Relaxed point defects in ZnPAlSe (P3m1)

Each is one defect in a periodic cell, named by the atoms that it adds and removes. Nearby atoms may have rearranged, and its site needn't be the most stable one. Unless it was free, the lattice is the bulk crystal's, which may come from another functional.

One interstitial P atom (Al14P15Se14Zn14, charge +1), relaxed in r2SCAN+rVV10:
57
Lattice="-7.8169 -6.7697 0 -9.7711 3.3848 0 0 0 -12.9135" pbc="T T T"
Zn -5.863 -1.124 -12.877
Zn -1.956 -1.149 -12.895
Zn -7.857 2.267 -12.899
Zn -13.641 -1.149 -12.843
P -11.604 -4.972 -10.821
P -9.566 -1.123 -10.67
P -7.902 -4.515 -10.591
P -1.892 -1.261 -10.568
P -7.842 2.293 -10.573
P -5.853 -1.06 -10.549
P -13.92 -0.952 -10.484
Al -11.103 -2.773 -10.444
Al -9.688 -5.809 -9.826
Al -7.715 -2.285 -9.826
Al -15.778 -2.232 -9.792
Al -9.735 1.089 -9.807
Al -5.874 1.231 -9.829
Al -3.928 -2.113 -9.747
P -12.963 -2.479 -9.214
P -9.847 -5.606 -7.427
P -15.731 -2.195 -7.387
P -7.868 -2.226 -7.426
P -3.965 -2.208 -7.365
P -9.808 1.186 -7.417
P -5.916 1.176 -7.428
P -11.895 -2.149 -7.279
Al -9.804 -1.063 -6.756
Al -11.805 -4.49 -6.677
Al -7.906 -4.48 -6.682
Al -5.922 -1.079 -6.696
Al -2.006 -1.094 -6.682
Al -7.859 2.312 -6.696
Al -13.839 -1.044 -6.55
Se -7.852 -4.481 -4.256
Se -9.841 -1.131 -4.295
Se -5.898 -1.098 -4.263
Se -1.992 -1.134 -4.256
Se -7.863 2.3 -4.26
Se -11.763 -4.485 -4.241
Se -13.752 -1.081 -4.139
Zn -9.788 -5.641 -3.393
Zn -7.857 -2.217 -3.367
Zn -9.794 1.126 -3.361
Zn -5.924 1.153 -3.359
Zn -15.7 -2.233 -3.271
Zn -11.778 -2.231 -3.288
Zn -3.952 -2.194 -3.269
Se -9.697 -5.699 -1.027
Se -7.763 -2.289 -0.99
Se -9.783 1.134 -0.978
Se -5.933 1.112 -0.982
Se -11.693 -2.286 -0.873
Se -3.912 -2.267 -0.886
Se -15.611 -2.242 -0.893
Zn -11.701 -4.669 -0.207
Zn -9.658 -1.112 -0.094
Zn -7.827 -4.522 -0.002

One interstitial P atom (Al14P15Se14Zn14, charge +3), loosely relaxed in r2SCAN+rVV10:
57
Lattice="-7.8169 -6.7697 0 -9.7711 3.3848 0 0 0 -12.9135" pbc="T T T"
P -9.789 3.328 -11.441
P -7.829 -4.586 -10.644
P -11.776 -4.48 -10.63
P -9.768 -1.191 -10.631
P -13.632 -1.109 -10.626
P -5.849 -1.133 -10.639
P -1.875 -1.086 -10.63
P -7.894 2.294 -10.633
Al -9.881 -5.55 -9.756
Al -11.726 -2.256 -9.802
Al -4 -2.31 -9.779
Al -15.534 -2.179 -9.755
Al -7.805 -2.171 -9.792
Al -5.778 1.068 -9.782
Al -9.758 0.979 -9.744
P -9.78 -5.64 -7.404
P -15.638 -2.252 -7.403
P -11.726 -2.256 -7.425
P -7.821 -2.267 -7.428
P -3.905 -2.252 -7.425
P -9.774 1.127 -7.397
P -5.875 1.129 -7.426
Al -11.738 -4.505 -6.692
Al -7.823 -4.517 -6.687
Al -13.668 -1.135 -6.694
Al -9.78 -1.147 -6.69
Al -5.869 -1.134 -6.704
Al -1.96 -1.131 -6.691
Al -7.818 2.255 -6.691
Se -11.72 -4.509 -4.271
Se -7.817 -4.511 -4.262
Se -13.676 -1.129 -4.273
Se -9.767 -1.121 -4.269
Se -5.853 -1.126 -4.286
Se -1.94 -1.122 -4.268
Se -7.813 2.268 -4.266
Zn -9.775 -5.636 -3.365
Zn -11.72 -2.251 -3.374
Zn -3.895 -2.254 -3.4
Zn -15.625 -2.241 -3.364
Zn -7.806 -2.245 -3.389
Zn -9.756 1.131 -3.368
Zn -5.857 1.133 -3.394
Se -9.785 -5.618 -0.961
Se -3.958 -2.287 -1.005
Se -15.619 -2.244 -0.959
Se -11.733 -2.248 -0.991
Se -7.825 -2.194 -0.996
Se -9.774 1.115 -0.961
Se -5.807 1.11 -1
Zn -7.816 -4.422 -0.15
Zn -2.045 -1.163 -0.17
Zn -7.735 2.214 -0.167
Zn -9.8 -1.149 -0.052
Zn -5.863 -1.127 -0.061
Zn -11.729 -4.477 -0.049
Zn -13.658 -1.14 -0.045

One interstitial P atom (Al14P15Se14Zn14, charge -1), relaxed in r2SCAN+rVV10:
57
Lattice="-7.8169 -6.7697 0 -9.7711 3.3848 0 0 0 -12.9135" pbc="T T T"
Zn -11.719 -4.536 -12.867
Zn -9.752 -1.102 -12.872
Zn -1.971 -1.082 -12.911
P -8.605 -4.074 -11.055
P -5.853 -1.23 -10.608
P -13.523 -1.13 -10.619
P -2 -1.051 -10.589
P -7.797 2.147 -10.605
P -11.902 -4.515 -10.546
P -9.762 -0.97 -10.549
Al -11.626 -2.243 -9.861
Al -9.917 -5.587 -9.845
Al -3.894 -2.29 -9.844
Al -7.856 -2.198 -9.836
Al -5.926 1.009 -9.844
Al -9.831 1.262 -9.818
Al -15.141 -2.524 -9.705
P -7.294 -4.811 -9.516
P -9.882 -5.628 -7.436
P -3.913 -2.297 -7.436
P -11.678 -2.25 -7.439
P -7.859 -2.177 -7.433
P -5.876 1.078 -7.43
P -9.801 1.194 -7.414
P -15.428 -2.38 -7.305
Al -7.759 -4.562 -7.221
Al -11.779 -4.502 -6.715
Al -5.862 -1.166 -6.744
Al -13.591 -1.149 -6.652
Al -9.781 -1.072 -6.718
Al -2.001 -1.097 -6.739
Al -7.796 2.181 -6.64
Se -7.796 -4.526 -4.467
Se -11.765 -4.498 -4.278
Se -9.789 -1.117 -4.277
Se -5.838 -1.14 -4.301
Se -1.959 -1.125 -4.296
Se -13.661 -1.124 -4.213
Se -7.82 2.227 -4.204
Zn -9.732 -5.592 -3.476
Zn -7.811 -2.314 -3.476
Zn -15.695 -2.222 -3.374
Zn -11.71 -2.262 -3.313
Zn -3.888 -2.242 -3.338
Zn -9.793 1.122 -3.328
Zn -5.856 1.096 -3.33
Se -9.827 -5.647 -1.089
Se -7.827 -2.177 -1.092
Se -15.628 -2.25 -0.958
Se -3.9 -2.26 -0.955
Se -5.854 1.125 -0.954
Se -11.684 -2.274 -0.936
Se -9.799 1.156 -0.947
Zn -7.852 -4.475 -0.267
Zn -5.875 -1.152 -0.018
Zn -13.644 -1.145 -0.019
Zn -7.813 2.24 -0.01

One interstitial P atom (Al14P15Se14Zn14, charge -3), relaxed in r2SCAN+rVV10:
57
Lattice="-7.8169 -6.7697 0 -9.7711 3.3848 0 0 0 -12.9135" pbc="T T T"
Zn -5.845 -1.125 -12.829
P -7.788 2.263 -10.652
P -11.704 -4.501 -10.608
P -7.794 -4.496 -10.647
P -13.658 -1.118 -10.613
P -9.754 -1.12 -10.621
P -1.938 -1.119 -10.647
P -5.839 -1.121 -10.513
Al -9.747 -5.625 -9.872
Al -15.611 -2.242 -9.873
Al -11.704 -2.24 -9.859
Al -9.748 1.143 -9.878
Al -7.808 -2.259 -9.805
Al -3.862 -2.241 -9.799
Al -5.851 1.159 -9.806
P -9.788 -5.617 -7.505
P -15.592 -2.226 -7.51
P -11.712 -2.241 -7.462
P -9.748 1.117 -7.513
P -7.804 -2.33 -7.409
P -3.817 -2.188 -7.4
P -5.925 1.176 -7.411
Al -11.731 -4.527 -6.778
Al -13.682 -1.093 -6.778
Al -9.731 -1.115 -6.775
Al -5.856 -1.125 -6.761
Al -7.81 -4.673 -6.486
Al -1.801 -1.036 -6.478
Al -7.924 2.336 -6.475
P -17.522 -3.399 -5.149
Se -11.417 -4.491 -4.346
Se -13.818 -1.377 -4.337
Se -5.881 -1.145 -4.3
Se -9.949 -0.838 -4.34
Se -7.828 -3.927 -4.126
Se -2.476 -1.323 -4.096
Se -7.284 1.935 -4.11
Zn -15.927 -2.496 -3.555
Zn -9.809 1.533 -3.576
Zn -9.409 -5.764 -3.548
Zn -11.726 -2.254 -3.444
Zn -4.263 -2.613 -3.288
Zn -7.995 -1.738 -3.299
Zn -5.316 0.981 -3.286
Se -9.729 -5.627 -1.076
Se -15.649 -2.266 -1.09
Se -9.764 1.173 -1.095
Se -11.717 -2.237 -1.027
Se -3.952 -2.299 -0.916
Se -7.815 -2.157 -0.931
Se -5.758 1.106 -0.915
Zn -7.806 -4.503 -0.076
Zn -1.926 -1.109 -0.075
Zn -7.808 2.26 -0.083
Zn -11.65 -4.492 -0.024
Zn -13.703 -1.177 -0.03
Zn -9.791 -1.065 -0.038

One interstitial P atom (Al14P15Se14Zn14, charge +2, atomic moments summing to 0.5 μB), loosely relaxed in r2SCAN+rVV10:
57
Lattice="-7.8169 -6.7697 0 -9.7711 3.3848 0 0 0 -12.9135" pbc="T T T"
Zn -7.824 -4.505 -12.9
Zn -5.867 -1.156 -12.876
Zn -1.934 -1.144 -12.886
Zn -7.85 2.231 -12.898
Al -11.519 -2.343 -10.896
P -11.696 -4.701 -10.751
P -7.839 -4.491 -10.58
P -9.644 -1.065 -10.65
P -1.937 -1.122 -10.562
P -7.828 2.273 -10.575
P -13.686 -1.09 -10.486
P -5.848 -1.136 -10.549
Al -9.734 -5.65 -9.81
Al -15.725 -2.264 -9.802
Al -7.783 -2.266 -9.814
Al -5.892 1.141 -9.828
Al -9.777 1.166 -9.82
Al -3.882 -2.155 -9.748
P -13.012 -2.698 -9.028
P -9.845 -5.602 -7.41
P -15.714 -2.197 -7.391
P -7.859 -2.232 -7.421
P -3.95 -2.239 -7.37
P -9.813 1.189 -7.426
P -5.9 1.159 -7.421
P -11.859 -2.194 -7.236
Al -9.774 -1.056 -6.76
Al -7.902 -4.482 -6.674
Al -5.905 -1.101 -6.693
Al -2.004 -1.097 -6.679
Al -7.854 2.299 -6.704
Al -11.789 -4.532 -6.61
Al -13.823 -1.061 -6.528
Se -9.821 -1.129 -4.302
Se -5.881 -1.129 -4.261
Se -2.002 -1.131 -4.251
Se -7.846 2.271 -4.271
Se -11.763 -4.512 -4.187
Se -7.844 -4.508 -4.248
Se -13.736 -1.109 -4.114
Zn -9.778 -5.65 -3.356
Zn -7.846 -2.24 -3.383
Zn -9.797 1.135 -3.388
Zn -5.928 1.111 -3.351
Zn -15.693 -2.274 -3.283
Zn -11.742 -2.242 -3.319
Zn -3.941 -2.217 -3.258
Se -9.706 -5.686 -0.979
Se -7.758 -2.295 -1.002
Se -5.938 1.078 -0.97
Se -9.784 1.159 -1.003
Se -15.637 -2.279 -0.895
Se -11.625 -2.295 -0.856
Se -3.89 -2.274 -0.862
Zn -11.733 -4.7 -0.195
Zn -13.656 -1.191 -0.09
Zn -9.571 -1.038 -0.073

One interstitial P atom (Al14P15Se14Zn14, charge -2, atomic moments summing to 0.6 μB), loosely relaxed in r2SCAN+rVV10:
57
Lattice="-7.8169 -6.7697 0 -9.7711 3.3848 0 0 0 -12.9135" pbc="T T T"
Zn -5.857 -1.128 -12.851
P -11.707 -4.485 -10.612
P -7.795 -4.481 -10.643
P -13.653 -1.102 -10.609
P -9.756 -1.086 -10.605
P -1.933 -1.102 -10.638
P -7.789 2.28 -10.637
P -5.836 -1.105 -10.534
Al -9.752 -5.609 -9.887
Al -15.606 -2.224 -9.887
Al -11.701 -2.226 -9.861
Al -7.808 -2.23 -9.837
Al -3.862 -2.225 -9.817
Al -9.747 1.178 -9.85
Al -5.847 1.17 -9.816
P -9.787 -5.587 -7.51
P -15.589 -2.193 -7.515
P -11.709 -2.216 -7.459
P -9.75 1.176 -7.453
P -7.809 -2.259 -7.443
P -3.822 -2.171 -7.413
P -5.914 1.197 -7.414
Al -11.729 -4.497 -6.773
Al -13.671 -1.069 -6.774
Al -9.742 -1.083 -6.758
Al -5.846 -1.104 -6.77
Al -7.807 -4.566 -6.63
Al -1.844 -0.998 -6.504
Al -7.886 2.386 -6.511
P -7.772 -6.711 -5.073
Se -11.473 -4.529 -4.333
Se -13.798 -1.415 -4.342
Se -5.851 -1.238 -4.308
Se -9.925 -0.898 -4.317
Se -7.804 -4.038 -4.229
Se -2.416 -1.379 -4.115
Se -7.351 1.89 -4.146
Zn -9.5 -5.782 -3.504
Zn -15.853 -2.535 -3.495
Zn -9.794 1.483 -3.498
Zn -11.72 -2.287 -3.418
Zn -4.201 -2.666 -3.274
Zn -7.973 -1.819 -3.307
Zn -5.381 0.908 -3.299
Se -9.737 -5.637 -1.063
Se -15.647 -2.267 -1.068
Se -9.759 1.164 -1.059
Se -11.718 -2.245 -1.015
Se -3.951 -2.3 -0.918
Se -7.829 -2.188 -0.947
Se -5.777 1.102 -0.934
Zn -7.812 -4.516 -0.066
Zn -1.932 -1.122 -0.064
Zn -7.803 2.258 -0.063
Zn -11.669 -4.501 -0.028
Zn -13.696 -1.175 -0.021
Zn -9.794 -1.076 -0.025

One interstitial Al atom (Al15P14Se14Zn14, charge +3), relaxed in r2SCAN+rVV10:
57
Lattice="-7.8169 -6.7697 0 -9.7711 3.3848 0 0 0 -12.9135" pbc="T T T"
Zn -11.673 -4.474 -12.865
Zn -13.675 -1.197 -12.864
Zn -9.848 -1.12 -12.867
Zn -5.865 -1.125 -12.901
Al -7.805 -6.752 -11.857
P -7.819 -4.6 -10.581
P -11.739 -4.493 -10.553
P -9.775 -1.155 -10.554
P -13.651 -1.118 -10.553
P -5.861 -1.122 -10.589
P -1.856 -1.083 -10.595
P -7.9 2.307 -10.594
Al -11.722 -2.251 -9.763
Al -3.936 -2.262 -9.825
Al -7.808 -2.212 -9.818
Al -5.833 1.119 -9.821
Al -9.838 -5.6 -9.719
Al -15.564 -2.203 -9.719
Al -9.76 1.049 -9.721
P -9.782 -5.642 -7.36
P -11.731 -2.255 -7.38
P -7.823 -2.277 -7.429
P -15.638 -2.249 -7.36
P -3.892 -2.244 -7.434
P -9.772 1.126 -7.36
P -5.887 1.146 -7.432
Al -11.745 -4.512 -6.674
Al -7.826 -4.516 -6.665
Al -13.674 -1.121 -6.675
Al -9.774 -1.146 -6.675
Al -5.867 -1.13 -6.737
Al -1.958 -1.135 -6.664
Al -7.821 2.257 -6.663
Se -5.86 -1.126 -4.295
Se -11.7 -4.52 -4.23
Se -7.818 -4.502 -4.225
Se -13.697 -1.141 -4.229
Se -9.777 -1.11 -4.233
Se -1.956 -1.136 -4.224
Se -7.804 2.258 -4.223
Zn -3.922 -2.26 -3.378
Zn -7.812 -2.233 -3.381
Zn -5.841 1.12 -3.38
Zn -9.748 -5.655 -3.338
Zn -15.655 -2.259 -3.332
Zn -11.725 -2.255 -3.35
Zn -9.76 1.147 -3.343
Se -11.737 -2.258 -0.954
Se -4.006 -2.349 -0.974
Se -7.857 -2.115 -0.977
Se -5.734 1.103 -0.975
Se -9.721 -5.664 -0.89
Se -15.699 -2.278 -0.881
Se -9.774 1.168 -0.899
Zn -7.832 -4.276 -0.065
Zn -2.135 -1.248 -0.08
Zn -7.642 2.133 -0.082

One interstitial Al atom (Al15P14Se14Zn14, charge +2, atomic moments summing to 0.5 μB), loosely relaxed in r2SCAN+rVV10:
57
Lattice="-7.8169 -6.7697 0 -9.7711 3.3848 0 0 0 -12.9135" pbc="T T T"
Zn -11.689 -4.472 -12.877
Zn -13.675 -1.177 -12.876
Zn -9.832 -1.119 -12.878
Zn -5.865 -1.128 -12.887
Al -7.814 -6.767 -11.813
P -11.744 -4.495 -10.559
P -7.819 -4.543 -10.578
P -9.776 -1.151 -10.558
P -13.656 -1.122 -10.557
P -5.858 -1.129 -10.569
P -1.927 -1.114 -10.575
P -7.846 2.268 -10.577
Al -9.832 -5.602 -9.755
Al -11.724 -2.254 -9.782
Al -3.937 -2.269 -9.797
Al -15.575 -2.218 -9.755
Al -7.814 -2.211 -9.797
Al -9.769 1.061 -9.754
Al -5.831 1.109 -9.796
P -9.779 -5.644 -7.38
P -15.641 -2.253 -7.38
P -11.731 -2.257 -7.391
P -7.827 -2.265 -7.405
P -3.906 -2.252 -7.406
P -9.773 1.128 -7.38
P -5.873 1.133 -7.405
Al -11.736 -4.513 -6.68
Al -7.826 -4.516 -6.674
Al -13.678 -1.131 -6.681
Al -9.78 -1.14 -6.68
Al -5.869 -1.133 -6.706
Al -1.96 -1.136 -6.673
Al -7.819 2.253 -6.674
Se -5.861 -1.127 -4.272
Se -11.712 -4.51 -4.242
Se -7.818 -4.504 -4.232
Se -13.681 -1.133 -4.243
Se -9.776 -1.114 -4.242
Se -1.951 -1.129 -4.232
Se -7.807 2.261 -4.232
Zn -3.913 -2.257 -3.37
Zn -7.815 -2.237 -3.365
Zn -5.846 1.125 -3.369
Zn -9.764 -5.643 -3.334
Zn -11.722 -2.252 -3.34
Zn -15.635 -2.247 -3.337
Zn -9.759 1.138 -3.334
Se -3.994 -2.325 -0.974
Se -11.736 -2.25 -0.953
Se -7.849 -2.139 -0.969
Se -5.751 1.098 -0.973
Se -9.744 -5.632 -0.915
Se -15.648 -2.276 -0.918
Se -9.781 1.15 -0.917
Zn -7.801 -4.321 -0.062
Zn -2.123 -1.212 -0.062
Zn -7.661 2.145 -0.065

Se in place of one Al atom (Al13P14Se15Zn14, charge +1), relaxed in r2SCAN+rVV10:
56
Lattice="-7.8169 -6.7697 0 -9.7711 3.3848 0 0 0 -12.9135" pbc="T T T"
P -7.922 -4.432 -10.661
P -13.574 -1.085 -10.657
P -11.721 -4.525 -10.595
P -9.801 -1.118 -10.6
P -5.858 -1.14 -10.595
P -1.958 -1.127 -10.591
P -7.804 2.108 -10.65
Se -15.638 -2.243 -9.852
Al -9.799 -5.659 -9.832
Al -11.702 -2.293 -9.825
Al -7.824 -2.196 -9.835
Al -3.909 -2.226 -9.827
Al -9.811 1.113 -9.831
Al -5.815 1.103 -9.827
P -9.775 -5.641 -7.433
P -11.725 -2.259 -7.433
P -3.907 -2.256 -7.431
P -7.823 -2.245 -7.435
P -9.777 1.131 -7.433
P -5.857 1.125 -7.429
P -15.633 -2.248 -7.258
Al -11.728 -4.518 -6.708
Al -7.855 -4.491 -6.697
Al -13.642 -1.112 -6.688
Al -9.776 -1.127 -6.715
Al -5.863 -1.137 -6.711
Al -1.955 -1.129 -6.709
Al -7.816 2.216 -6.702
Se -11.726 -4.512 -4.275
Se -7.826 -4.503 -4.26
Se -13.669 -1.12 -4.255
Se -9.77 -1.127 -4.277
Se -5.854 -1.129 -4.276
Se -1.944 -1.125 -4.275
Se -7.812 2.257 -4.264
Zn -15.63 -2.244 -3.358
Zn -7.812 -2.241 -3.35
Zn -5.856 1.127 -3.35
Zn -9.781 -5.641 -3.346
Zn -11.717 -2.258 -3.347
Zn -3.893 -2.244 -3.347
Zn -9.764 1.125 -3.349
Se -9.78 -5.649 -0.963
Se -15.64 -2.254 -0.965
Se -11.718 -2.258 -0.965
Se -7.818 -2.235 -0.968
Se -3.913 -2.242 -0.964
Se -9.782 1.132 -0.967
Se -5.849 1.13 -0.968
Zn -7.829 -4.5 -0.08
Zn -13.683 -1.128 -0.083
Zn -7.81 2.245 -0.07
Zn -11.722 -4.517 -0.015
Zn -9.773 -1.122 -0.019
Zn -5.864 -1.127 -0.013
Zn -1.96 -1.138 -0.009

P in place of one Zn atom (Al14P15Se14Zn13, charge +3), loosely relaxed in r2SCAN+rVV10:
56
Lattice="-7.8169 -6.7697 0 -9.7711 3.3848 0 0 0 -12.9135" pbc="T T T"
Zn -1.864 -1.296 -12.852
Zn -9.943 -1.151 -12.855
Zn -11.855 -4.422 -12.839
Zn -5.756 -1.083 -12.849
Zn -13.604 -0.976 -12.847
Zn -7.835 2.124 -12.84
P -7.818 -4.508 -10.765
P -11.743 -4.499 -10.556
P -1.945 -1.156 -10.563
P -13.657 -1.108 -10.558
P -9.797 -1.118 -10.565
P -5.836 -1.117 -10.56
P -7.815 2.233 -10.555
Al -9.836 -5.681 -9.891
Al -15.563 -2.289 -9.891
Al -7.817 -2.167 -9.887
Al -11.722 -2.253 -9.793
Al -3.906 -2.251 -9.791
Al -9.767 1.132 -9.791
Al -5.858 1.131 -9.796
P -9.76 -5.636 -7.487
P -7.825 -2.272 -7.485
P -15.655 -2.244 -7.488
P -11.744 -2.259 -7.403
P -3.91 -2.247 -7.4
P -9.768 1.118 -7.4
P -5.865 1.129 -7.402
Al -7.824 -4.516 -6.775
Al -11.717 -4.525 -6.73
Al -9.777 -1.151 -6.733
Al -13.701 -1.128 -6.733
Al -5.879 -1.139 -6.73
Al -1.946 -1.125 -6.731
Al -7.821 2.265 -6.734
Se -11.698 -4.532 -4.26
Se -7.815 -4.502 -4.316
Se -13.7 -1.132 -4.268
Se -9.763 -1.138 -4.269
Se -5.882 -1.136 -4.264
Se -1.941 -1.112 -4.266
Se -7.807 2.281 -4.267
Zn -9.724 -5.625 -3.412
Zn -11.729 -2.259 -3.413
Zn -7.822 -2.28 -3.414
Zn -15.666 -2.229 -3.422
Zn -3.901 -2.25 -3.413
Zn -9.756 1.125 -3.411
Zn -5.857 1.132 -3.401
Se -11.825 -2.253 -1.011
Se -3.872 -2.176 -1.009
Se -9.713 1.048 -1.006
Se -5.868 1.135 -0.993
Se -9.659 -5.58 -0.877
Se -7.842 -2.37 -0.884
Se -15.742 -2.176 -0.884
P -7.819 -4.521 -0.072

Zn in place of one Se atom (Al14P14Se13Zn15, charge +2), relaxed in r2SCAN+rVV10:
56
Lattice="-7.8169 -6.7697 0 -9.7711 3.3848 0 0 0 -12.9135" pbc="T T T"
Zn -11.717 -4.536 -12.885
Zn -9.818 -1.089 -12.9
Zn -5.862 -1.057 -12.883
Zn -8.152 -4.447 -12.814
Zn -1.919 -1.115 -12.849
Zn -13.301 -1.036 -12.789
Zn -7.826 1.864 -12.798
P -11.722 -4.518 -10.577
P -7.816 -4.516 -10.569
P -13.67 -1.131 -10.554
P -9.765 -1.126 -10.589
P -5.859 -1.12 -10.577
P -1.949 -1.137 -10.557
P -7.815 2.246 -10.562
Al -15.631 -2.263 -9.874
Al -9.783 -5.647 -9.827
Al -11.702 -2.268 -9.829
Al -7.809 -2.236 -9.842
Al -3.912 -2.238 -9.832
Al -9.771 1.123 -9.813
Al -5.849 1.133 -9.812
P -15.64 -2.246 -7.467
P -9.778 -5.636 -7.433
P -11.726 -2.251 -7.435
P -7.82 -2.243 -7.443
P -3.916 -2.246 -7.436
P -9.767 1.138 -7.415
P -5.875 1.143 -7.41
Al -7.821 -4.506 -6.761
Al -13.688 -1.125 -6.761
Al -11.73 -4.511 -6.734
Al -9.774 -1.126 -6.741
Al -5.87 -1.124 -6.733
Al -1.96 -1.128 -6.742
Al -7.823 2.282 -6.708
Se -11.733 -4.499 -4.289
Se -7.816 -4.507 -4.308
Se -13.684 -1.127 -4.306
Se -9.767 -1.101 -4.293
Se -5.864 -1.121 -4.282
Se -1.951 -1.112 -4.295
Se -7.818 2.332 -4.231
Zn -9.774 -5.619 -3.432
Zn -7.831 -2.252 -3.424
Zn -3.885 -2.252 -3.435
Zn -11.721 -2.231 -3.431
Zn -5.873 1.143 -3.414
Zn -9.761 1.154 -3.414
Zn -15.637 -2.193 -3.302
Zn -5.858 -4.225 -1.249
Se -9.805 -5.708 -1.027
Se -11.678 -2.303 -1.027
Se -7.795 -2.273 -0.998
Se -3.944 -2.283 -1
Se -9.81 1.151 -1.011
Se -5.844 1.168 -1.011

Zn in place of one Se atom (Al14P14Se13Zn15, charge -2), loosely relaxed in r2SCAN+rVV10:
56
Lattice="-7.8169 -6.7697 0 -9.7711 3.3848 0 0 0 -12.9135" pbc="T T T"
Zn -11.771 -4.445 -12.911
Zn -7.796 -4.487 -12.85
P -11.722 -4.486 -10.58
P -13.645 -1.104 -10.617
P -9.793 -1.11 -10.59
P -5.808 -1.11 -10.606
P -1.944 -1.13 -10.584
P -7.79 2.217 -10.609
P -7.782 -4.497 -10.536
Al -9.762 -5.63 -9.867
Al -15.575 -2.28 -9.919
Al -7.797 -2.194 -9.905
Al -3.889 -2.252 -9.81
Al -11.725 -2.24 -9.816
Al -9.762 1.141 -9.836
Al -5.828 1.13 -9.816
P -15.55 -2.323 -7.564
P -9.743 -5.647 -7.489
P -7.814 -2.19 -7.544
P -11.724 -2.259 -7.406
P -3.897 -2.267 -7.394
P -9.763 1.138 -7.432
P -5.8 1.114 -7.402
Al -7.714 -4.506 -6.914
Al -11.652 -4.525 -6.655
Al -13.706 -1.159 -6.672
Al -5.877 -1.157 -6.666
Al -9.763 -1.133 -6.712
Al -1.939 -1.108 -6.663
Al -7.778 2.233 -6.723
Zn -7.569 -4.257 -4.621
Se -14.007 -1.229 -4.253
Se -9.984 -1.051 -4.29
Se -7.698 2.082 -4.299
Se -11.461 -4.586 -4.22
Se -6.04 -1.275 -4.241
Se -2.008 -0.976 -4.241
Zn -11.943 -2.307 -3.47
Zn -3.931 -2.298 -3.482
Zn -5.651 1 -3.442
Zn -9.835 1.191 -3.434
Zn -16.276 -2.586 -3.272
Zn -8.317 -2.561 -3.193
Zn -8.964 -5.285 -3.041
Se -11.735 -2.227 -1.038
Se -3.893 -2.235 -1.034
Se -9.775 1.162 -1.007
Se -5.837 1.153 -1.021
Se -15.619 -2.248 -0.914
Se -9.786 -5.603 -0.831
Se -7.828 -2.189 -0.848
Zn -13.65 -1.091 -0.038
Zn -9.816 -1.086 -0.004
Zn -5.804 -1.084 -0.026
Zn -1.957 -1.14 -0.008
Zn -7.802 2.251 -0.027

Zn in place of one Se atom (Al14P14Se13Zn15, charge -4), loosely relaxed in r2SCAN+rVV10:
56
Lattice="-7.8169 -6.7697 0 -9.7711 3.3848 0 0 0 -12.9135" pbc="T T T"
Zn -11.774 -4.516 -12.907
Zn -7.823 -4.457 -12.891
Zn -13.637 -1.143 -12.906
P -11.764 -4.483 -10.572
P -7.815 -4.491 -10.563
P -13.648 -1.096 -10.57
P -9.774 -1.109 -10.62
P -5.84 -1.11 -10.597
P -1.959 -1.121 -10.578
P -7.831 2.247 -10.572
Al -15.612 -2.237 -9.85
Al -7.811 -2.211 -9.863
Al -9.792 -5.611 -9.842
Al -11.706 -2.228 -9.821
Al -3.902 -2.227 -9.794
Al -9.784 1.139 -9.803
Al -5.88 1.139 -9.796
P -9.776 -5.555 -7.472
P -15.625 -2.186 -7.488
P -7.828 -2.159 -7.522
P -11.706 -2.214 -7.426
P -3.892 -2.194 -7.396
P -9.795 1.194 -7.398
P -5.897 1.183 -7.399
Al -11.729 -4.491 -6.692
Al -13.681 -1.105 -6.704
Al -9.75 -1.082 -6.662
Al -5.886 -1.101 -6.674
Al -7.8 -4.404 -6.57
Al -1.937 -1.008 -6.598
Al -7.858 2.353 -6.621
Zn -7.76 -5.934 -4.659
Se -11.767 -4.588 -4.277
Se -13.577 -1.284 -4.295
Se -6.026 -1.287 -4.283
Se -9.571 -1.198 -4.272
Se -2.104 -1.12 -4.188
Se -7.809 2.218 -4.208
Zn -7.732 -3.551 -4.139
Zn -4.017 -2.387 -3.468
Zn -11.547 -2.287 -3.458
Zn -9.855 1.079 -3.466
Zn -5.891 0.971 -3.425
Zn -6.057 -5.055 -3.172
Zn -9.478 -5.027 -3.189
Se -7.815 -2.301 -1.083
Se -11.704 -2.275 -1.011
Se -3.938 -2.293 -1.002
Se -9.8 1.105 -1
Se -5.87 1.075 -0.979
Se -9.81 -5.657 -0.833
Se -15.599 -2.295 -0.82
Zn -9.691 -1.191 -0.054
Zn -5.945 -1.216 -0.027
Zn -1.986 -1.183 -0.012
Zn -7.825 2.181 -0.005

Zn in place of one Se atom (Al14P14Se13Zn15, charge -1, atomic moments summing to 0.5 μB), relaxed in r2SCAN+rVV10:
56
Lattice="-7.8169 -6.7697 0 -9.7711 3.3848 0 0 0 -12.9135" pbc="T T T"
Zn -7.822 -4.5 -12.88
Zn -1.955 -1.136 -12.912
Zn -7.804 2.248 -12.911
P -11.725 -4.482 -10.585
P -7.81 -4.48 -10.562
P -13.67 -1.107 -10.588
P -9.795 -1.102 -10.616
P -5.831 -1.098 -10.611
P -1.951 -1.127 -10.582
P -7.805 2.243 -10.584
Al -9.772 -5.625 -9.876
Al -15.62 -2.253 -9.888
Al -7.813 -2.188 -9.908
Al -11.729 -2.233 -9.829
Al -3.905 -2.244 -9.83
Al -9.767 1.144 -9.844
Al -5.839 1.149 -9.83
P -9.777 -5.631 -7.487
P -15.63 -2.259 -7.504
P -7.832 -2.156 -7.535
P -3.918 -2.253 -7.413
P -11.752 -2.237 -7.411
P -9.774 1.153 -7.434
P -5.831 1.16 -7.414
Al -7.812 -4.437 -6.873
Al -11.679 -4.502 -6.661
Al -13.733 -1.137 -6.671
Al -9.789 -1.111 -6.727
Al -5.877 -1.11 -6.718
Al -1.955 -1.104 -6.717
Al -7.809 2.272 -6.725
Zn -7.717 -4.326 -4.497
Se -9.904 -1.152 -4.29
Se -1.981 -1.181 -4.278
Se -5.883 -1.125 -4.277
Se -7.695 2.149 -4.286
Se -11.386 -4.583 -4.233
Se -14.016 -1.259 -4.236
Zn -3.951 -2.369 -3.412
Zn -11.913 -2.321 -3.433
Zn -9.736 1.087 -3.418
Zn -5.613 1.134 -3.402
Zn -7.904 -2.246 -3.341
Zn -16.261 -2.567 -3.153
Zn -9.058 -5.859 -3.137
Se -11.741 -2.227 -1.021
Se -3.897 -2.244 -1.005
Se -9.763 1.16 -1.005
Se -5.845 1.153 -1.004
Se -9.794 -5.619 -0.873
Se -15.615 -2.245 -0.868
Se -7.818 -2.22 -0.935
Zn -11.774 -4.454 0.001
Zn -13.639 -1.089 -0.001
Zn -9.793 -1.097 -0.036
Zn -5.828 -1.102 -0.031
